Relaxed surfaces of Y2Rh2In (P4/mbm)

Miller indices refer to the conventional cell with roughly a = 7.5 Å, c = 3.7 Å. A slab's termination, or an adsorbate's site, needn't be the most stable one. Unless it was free, the lattice is the bulk crystal's, which may come from another functional.

A (201) slab with O added as an adsorbate (8 In, 1 O, 16 Rh and 16 Y atoms), relaxed in r2SCAN with the first 20 atoms held:
41
Lattice="7.449 0 0 0 10.636 0 0 0 24.7061" pbc="T T F"
Y 4.916 0.541 6.726
Rh 4.932 3.416 6.739
Y 6.257 5.859 6.726
Rh 6.242 8.734 6.739
In 0.041 2.697 7.189
In 3.684 8.015 7.189
Y 2.557 4.879 7.556
Y 1.168 10.197 7.556
Rh 2.682 1.925 7.783
Rh 1.043 7.243 7.783
Rh 6.446 0.682 8.969
Rh 4.727 6 8.969
Y 4.995 3.092 9.377
Y 6.178 8.41 9.377
In 3.681 0.04 9.7
In 0.044 5.358 9.7
Y 1.287 2.27 10.206
Y 2.437 7.588 10.206
Rh 2.738 4.658 10.458
Rh 0.986 9.976 10.458
Rh 6.56 3.518 11.759
Rh 4.77 8.813 11.833
Y 6.14 0.647 12.006
Y 5.03 5.935 11.982
In 3.746 2.899 12.483
In 7.412 8.178 12.539
Y 2.485 10.463 12.74
Y 1.258 5.088 12.817
Rh 2.659 7.517 13.077
Rh 0.928 2.031 13.442
Rh 4.722 1.083 14.393
Rh 6.374 6.339 14.386
Y 6.258 3.414 14.61
In 3.749 5.58 14.929
Y 4.712 8.746 14.902
In 7.162 0.253 15.147
Rh 2.28 10.592 15.352
Rh 1.154 4.989 15.462
Y 2.535 2.611 15.554
Y 1.332 7.829 15.564
O 3.078 8.805 16.223

A (201) slab with O added as an adsorbate (8 In, 1 O, 16 Rh and 16 Y atoms), relaxed in r2SCAN with the first 20 atoms held:
41
Lattice="7.449 0 0 0 10.636 0 0 0 24.7061" pbc="T T F"
Y 4.916 0.541 6.726
Rh 4.932 3.416 6.739
Y 6.257 5.859 6.726
Rh 6.242 8.734 6.739
In 0.041 2.697 7.189
In 3.684 8.015 7.189
Y 2.557 4.879 7.556
Y 1.168 10.197 7.556
Rh 2.682 1.925 7.783
Rh 1.043 7.243 7.783
Rh 6.446 0.682 8.969
Rh 4.727 6 8.969
Y 4.995 3.092 9.377
Y 6.178 8.41 9.377
In 3.681 0.04 9.7
In 0.044 5.358 9.7
Y 1.287 2.27 10.206
Y 2.437 7.588 10.206
Rh 2.738 4.658 10.458
Rh 0.986 9.976 10.458
Rh 4.683 8.777 11.783
Y 6.156 0.577 11.952
Rh 6.389 3.439 11.955
Y 5.029 5.91 11.988
In 3.726 2.831 12.441
In 7.441 8.196 12.438
Y 1.233 5.116 12.795
Y 2.456 10.442 12.777
Rh 1.096 2.258 13.262
Rh 2.718 7.456 13.279
Rh 4.83 1.01 14.294
Rh 6.398 6.483 14.349
Y 4.9 8.827 14.632
Y 6.252 3.533 14.924
In 7.433 0.388 15.015
In 3.843 5.773 15.256
Rh 1.197 5.184 15.4
Rh 2.57 10.462 15.406
Y 1.244 7.961 15.471
Y 2.663 2.721 15.651
O 4.462 3.725 16.003

A (201) slab (8 In, 16 Rh and 16 Y atoms), relaxed in r2SCAN with the first 20 atoms held:
40
Lattice="7.449 0 0 0 10.636 0 0 0 24.7061" pbc="T T F"
Y 4.916 0.541 6.726
Rh 4.932 3.416 6.739
Y 6.257 5.859 6.726
Rh 6.242 8.734 6.739
In 0.041 2.697 7.189
In 3.684 8.015 7.189
Y 2.557 4.879 7.556
Y 1.168 10.197 7.556
Rh 2.682 1.925 7.783
Rh 1.043 7.243 7.783
Rh 6.446 0.682 8.969
Rh 4.727 6 8.969
Y 4.995 3.092 9.377
Y 6.178 8.41 9.377
In 3.681 0.04 9.7
In 0.044 5.358 9.7
Y 1.287 2.27 10.206
Y 2.437 7.588 10.206
Rh 2.738 4.658 10.458
Rh 0.986 9.976 10.458
Rh 6.465 3.562 11.749
Rh 4.709 8.885 11.748
Y 6.16 0.633 11.999
Y 5.011 5.949 11.999
In 3.768 2.862 12.5
In 7.403 8.177 12.504
Y 1.269 5.129 12.826
Y 2.456 10.451 12.822
Rh 1.002 2.222 13.234
Rh 2.722 7.543 13.231
Rh 4.773 0.971 14.417
Rh 6.404 6.289 14.419
Y 6.283 3.341 14.649
Y 4.887 8.657 14.65
In 7.405 0.199 15.012
In 3.762 5.518 15.009
Y 2.536 2.346 15.476
Rh 1.215 4.78 15.465
Y 1.189 7.659 15.476
Rh 2.505 10.101 15.455
